Relaxed crystal structures

H3PO2 (P21), relaxed in r2SCAN+D4:
{"group": "P2_1", "cell": {"a": 3.881, "b": 8.303, "c": 3.833, "beta": 91.06}, "sites": [["P", "2a", 1.1494, 0.132, 0.2906], ["O", "2a", -0.0415, 0.0159, 0.0616], ["O", "2a", 0.3608, 0.2636, 1.0968], ["H", "2a", 0.2279, 0.3641, 1.0242], ["H", "2a", 0.9293, 0.2152, 0.513], ["H", "2a", 0.3976, 0.0566, 0.5024]]}

H4POCl (Cm), relaxed in r2SCAN+D4:
{"group": "Cm", "cell": {"a": 6.934, "b": 4.933, "c": 5.675, "beta": 107.6}, "sites": [["O", "2a", 0, 0, 0], ["P", "2a", 0.2553, 0, 0.2766], ["Cl", "2a", 0.5075, 0, 0.6884], ["H", "4b", -0.0068, 0.1609, 0.8933], ["H", "4b", 0.1649, 0.2104, 0.3742]]}

H2PO2Cl (P1), relaxed in r2SCAN+D4:
{"group": "P1", "cell": {"a": 4.49, "b": 8.09, "c": 5.42, "alpha": 107.66, "beta": 101.31, "gamma": 77.35}, "sites": [["P", "1a", 0, 0, 0], ["P", "1a", 0.5793, 0.4759, 0.259], ["O", "1a", 0.6678, 0.0754, 0.0118], ["O", "1a", 0.2034, 0.097, 0.2473], ["O", "1a", 0.1084, 0.0152, 0.7527], ["O", "1a", 1.0729, 0.7968, 0.9734], ["Cl", "1a", 0.7059, 0.7251, 0.3789], ["Cl", "1a", 0.6796, 0.4062, 0.6042], ["H", "1a", 0.8662, 0.3921, 0.1714], ["H", "1a", 0.4126, 0.0919, 0.2084], ["H", "1a", 0.3246, 1.032, 0.7849], ["H", "1a", 0.9784, 0.7606, 0.0909]]}

H2PO2Cl (P1), relaxed in r2SCAN+D4:
{"group": "P1", "cell": {"a": 5.922, "b": 5.509, "c": 6.709, "alpha": 101.35, "beta": 96.27, "gamma": 121.11}, "sites": [["P", "1a", 0, 0, 0], ["P", "1a", 0.1203, 0.8866, 0.4016], ["O", "1a", 0.018, 0.025, 0.2378], ["O", "1a", 0.8979, 0.68, 0.8813], ["O", "1a", 0.2845, 0.2335, 0.9833], ["O", "1a", 0.7982, 0.0788, 0.9277], ["Cl", "1a", 0.2632, 0.562, 0.6913], ["Cl", "1a", 0.5211, 0.0729, 0.3875], ["H", "1a", 0.0224, 0.6106, 0.2511], ["H", "1a", 0.0232, 0.6375, 0.8128], ["H", "1a", 0.285, 0.3384, 0.8758], ["H", "1a", 0.608, 0.9073, 0.8448]]}

H3P2O2Cl3 (Cm), relaxed in r2SCAN+D4:
{"group": "Cm", "cell": {"a": 7.937, "b": 8.024, "c": 5.913, "beta": 84.7}, "sites": [["P", "2a", 0, 0, 0], ["P", "2a", 0.6192, 0, 0.3744], ["O", "2a", 0.9159, 0, 0.2325], ["O", "2a", 0.1963, 0, 0.9813], ["Cl", "4b", 0.9377, 0.195, 0.8155], ["Cl", "2a", 0.3443, 0, 0.428], ["H", "2a", 0.2459, 0, 0.1301], ["H", "4b", 0.6213, 0.1284, 0.2101]]}

H3PO2Cl (P1), relaxed in r2SCAN+D4:
{"group": "P1", "cell": {"a": 8.408, "b": 5.203, "c": 5.532, "alpha": 63.7, "beta": 67, "gamma": 87.37}, "sites": [["P", "1a", 0, 0, 0], ["P", "1a", 0.2932, 0.9193, 0.2257], ["O", "1a", 0.1819, 0.117, 0.9174], ["O", "1a", 0.8639, -0.0553, 0.3126], ["O", "1a", 0.9912, 0.7062, -0.0063], ["O", "1a", 0.414, 0.8317, 0.4835], ["Cl", "1a", -0.0889, 0.2768, 0.7112], ["Cl", "1a", 0.6256, 0.385, 0.3317], ["H", "1a", 0.2334, 0.1381, 1.3081], ["H", "1a", 0.4463, 1.0984, 0.9802], ["H", "1a", 0.4865, 0.0038, 0.4412], ["H", "1a", 0.4878, 0.6829, 0.4653], ["H", "1a", 0.7944, 0.1015, 0.3278], ["H", "1a", 0.869, 0.6048, 0.0851]]}

H6P2O5Cl2 (P1), relaxed in r2SCAN+D4:
{"group": "P1", "cell": {"a": 7.689, "b": 5.971, "c": 5.222, "alpha": 116.19, "beta": 99.9, "gamma": 91.21}, "sites": [["P", "1a", 0, 0, 0], ["P", "1a", 0.3026, 0.0857, -0.2431], ["O", "1a", 0.1851, 0.1226, 1.0274], ["O", "1a", 0.929, 0.159, 0.2763], ["O", "1a", 1.0224, 0.7363, 0.9749], ["O", "1a", 0.8707, -0.0058, 0.7355], ["O", "1a", 0.5309, 0.1459, 0.4979], ["Cl", "1a", 0.4357, 0.7884, 0.7664], ["Cl", "1a", 0.7505, 0.5553, 0.1878], ["H", "1a", 0.4322, 0.2788, 0.9671], ["H", "1a", 0.6475, 0.1513, 0.6065], ["H", "1a", 0.5221, 0.003, 0.3093], ["H", "1a", 0.8649, 0.3016, 0.2671], ["H", "1a", 0.9268, 0.6628, 0.0357], ["H", "1a", 0.8354, 0.8305, 0.5494]]}

H3PO2Cl (P1), relaxed in r2SCAN+D4:
{"group": "P1", "cell": {"a": 7.731, "b": 5.097, "c": 4.734, "alpha": 83.47, "beta": 82.09, "gamma": 99.9}, "sites": [["P", "1a", 0, 0, 0], ["P", "1a", 0.377, 0.9548, 0.0372], ["O", "1a", 0.1979, 0.0099, 0.8749], ["O", "1a", 0.934, 1.1673, 0.7597], ["O", "1a", 0.9022, 0.7062, 1.0662], ["O", "1a", 0.6536, 1.0117, 0.3097], ["Cl", "1a", 0.6398, 0.4684, 0.7422], ["Cl", "1a", 0.2515, 0.6263, 0.3486], ["H", "1a", 0.3563, 0.1451, 0.2283], ["H", "1a", 0.8229, 0.2445, 0.7922], ["H", "1a", 0.6391, 0.1528, 0.4277], ["H", "1a", 0.6418, 0.849, 0.4463], ["H", "1a", 0.9952, 0.1122, 0.2539], ["H", "1a", 0.8036, 0.6416, -0.0452]]}

H4P2O3Cl2 (P1), relaxed in r2SCAN+D3:
{"group": "P1", "cell": {"a": 5.686, "b": 5.134, "c": 6.567, "alpha": 75.33, "beta": 83.62, "gamma": 77.06}, "sites": [["P", "1a", 0, 0, 0], ["P", "1a", 0.6447, 0.6779, 0.246], ["O", "1a", 0.4051, 0.7259, 0.376], ["O", "1a", 0.6089, 0.5604, 1.0616], ["O", "1a", 0.743, 0.9432, 1.1766], ["Cl", "1a", 0.3971, -0.0059, 0.7149], ["Cl", "1a", 0.8852, 0.394, 0.42], ["H", "1a", 0.4009, 0.8155, 0.4993], ["H", "1a", 0.1125, 0.7181, 0.0427], ["H", "1a", 0.5381, 0.7042, -0.0674], ["H", "1a", 0.888, 0.9846, -0.1773]]}

H5P3O5Cl4 (P1), relaxed in r2SCAN+D3:
{"group": "P1", "cell": {"a": 10.84, "b": 6.673, "c": 5.988, "alpha": 52.87, "beta": 64.19, "gamma": 91.42}, "sites": [["P", "1a", 0, 0, 0], ["P", "1a", 0.2278, 1.0383, 0.2514], ["P", "1a", 0.4478, 0.8952, 0.4436], ["O", "1a", 0.1519, 0.1132, 0.8973], ["O", "1a", 0.9674, 0.7467, 0.0446], ["O", "1a", 0.313, 0.9678, 0.475], ["O", "1a", 0.598, 0.1452, 0.1703], ["O", "1a", 0.4525, 0.7153, 0.3646], ["Cl", "1a", 0.8417, -0.1147, 0.44], ["Cl", "1a", 0.9572, 0.2749, 0.6679], ["Cl", "1a", 0.4181, 0.6929, 0.8891], ["Cl", "1a", 0.6563, 0.4444, 0.3485], ["H", "1a", 0.8619, 0.6496, 0.1366], ["H", "1a", 0.363, 0.151, -0.0524], ["H", "1a", 0.1887, 0.7727, 0.3711], ["H", "1a", 0.6207, 0.2565, 0.2202], ["H", "1a", 0.5313, 0.6354, 0.3484]]}

H6P3O5Cl3 (P1), relaxed in r2SCAN+D3:
{"group": "P1", "cell": {"a": 10.822, "b": 6.678, "c": 6.205, "alpha": 48.57, "beta": 60.21, "gamma": 89.78}, "sites": [["P", "1a", 0, 0, 0], ["P", "1a", 0.1823, 0.0417, 0.251], ["P", "1a", 0.4103, 0.9537, 0.4357], ["O", "1a", 0.1518, 0.1111, 0.9222], ["O", "1a", 0.9109, 0.6468, 0.2933], ["O", "1a", 0.2538, 0.9593, 0.5303], ["O", "1a", 0.5675, 0.2719, 0.0935], ["O", "1a", 0.4353, 0.7822, 0.3481], ["Cl", "1a", 0.8422, 1.1043, 0.2029], ["Cl", "1a", 0.3877, 0.7332, 0.8894], ["Cl", "1a", 0.6696, 0.5727, 0.2194], ["H", "1a", 1.0348, 0.1522, 0.6637], ["H", "1a", 0.8169, 0.5734, 0.3234], ["H", "1a", 0.3487, 0.1965, 0.9365], ["H", "1a", 0.1514, 0.7472, 0.4246], ["H", "1a", 0.5974, 0.3746, 0.1398], ["H", "1a", 0.5284, 0.7364, 0.2925]]}

H7P3O5Cl2 (P1), relaxed in r2SCAN+D3:
{"group": "P1", "cell": {"a": 10.172, "b": 6.36, "c": 6.187, "alpha": 53.67, "beta": 51.18, "gamma": 81.19}, "sites": [["P", "1a", 0, 0, 0], ["P", "1a", 0.2194, 0.0719, 0.1453], ["P", "1a", 0.4906, 0.9114, 0.3158], ["O", "1a", 0.1703, 0.0863, 0.9078], ["O", "1a", 0.9384, 0.6918, 0.1772], ["O", "1a", 0.3408, 1.0185, 0.3858], ["O", "1a", 0.6862, 0.1273, -0.0306], ["O", "1a", 0.4829, 0.6929, 0.2811], ["Cl", "1a", 0.4781, 0.7253, 0.7319], ["Cl", "1a", 0.8074, 0.5579, -0.0644], ["H", "1a", 0.8603, 0.0341, 0.2439], ["H", "1a", 0.0338, 0.1725, 0.6786], ["H", "1a", 0.9063, 0.6482, 0.0816], ["H", "1a", 0.4044, 0.1849, 0.8379], ["H", "1a", 0.2105, 0.7931, 0.3109], ["H", "1a", 0.7171, 0.2816, -0.0493], ["H", "1a", 0.5946, 0.6471, 0.1674]]}

H7P3O5Cl2 (P1), relaxed in r2SCAN+D4:
{"group": "P1", "cell": {"a": 10.153, "b": 6.367, "c": 6.204, "alpha": 53.85, "beta": 51.53, "gamma": 81.6}, "sites": [["P", "1a", 0, 0, 0], ["P", "1a", 0.2197, 0.0679, 0.1485], ["P", "1a", 0.4885, 0.908, 0.3207], ["O", "1a", 0.1708, 0.0825, 0.9098], ["O", "1a", 0.9341, 0.6922, 0.1804], ["O", "1a", 0.3383, 0.0127, 0.3907], ["O", "1a", 0.6831, 0.1248, 0.9762], ["O", "1a", 0.4807, 0.6884, 0.2881], ["Cl", "1a", 0.4775, 0.7264, 0.7323], ["Cl", "1a", 0.8051, 0.5606, 0.9348], ["H", "1a", 0.8629, 0.0388, 0.2378], ["H", "1a", 0.034, 0.1711, 0.6803], ["H", "1a", 0.9028, 0.649, 0.0832], ["H", "1a", 0.4041, 0.1801, 0.8441], ["H", "1a", 0.2096, 0.7895, 0.3126], ["H", "1a", 0.7141, 0.2799, 0.9567], ["H", "1a", 0.5927, 0.6453, 0.1715]]}

H7P3O5Cl2 (P1), relaxed in r2SCAN+D4:
{"group": "P1", "cell": {"a": 11.507, "b": 5.948, "c": 6.209, "alpha": 40.67, "beta": 62.29, "gamma": 80.57}, "sites": [["P", "1a", 0, 0, 0], ["P", "1a", 0.212, 0.2226, 0.1087], ["P", "1a", 0.4295, 1.2507, 0.2394], ["O", "1a", 0.1207, -0.029, 1.0393], ["O", "1a", 0.9024, 0.6174, 0.291], ["O", "1a", 0.3072, 1.3522, 0.1788], ["O", "1a", 0.5575, 0.5979, -0.1012], ["O", "1a", 0.4535, 0.9658, 0.2736], ["Cl", "1a", 0.8841, 0.2353, 0.0977], ["Cl", "1a", 0.6639, 0.6604, 0.2028], ["H", "1a", 0.3929, 1.1038, 0.5821], ["H", "1a", 0.0352, 0.2228, 0.6258], ["H", "1a", 0.8191, 0.6153, 0.2787], ["H", "1a", 0.3292, 0.2224, 0.888], ["H", "1a", 0.1699, 0.8455, 0.4668], ["H", "1a", 0.6041, 0.6372, -0.0234], ["H", "1a", 0.5413, 0.898, 0.231]]}
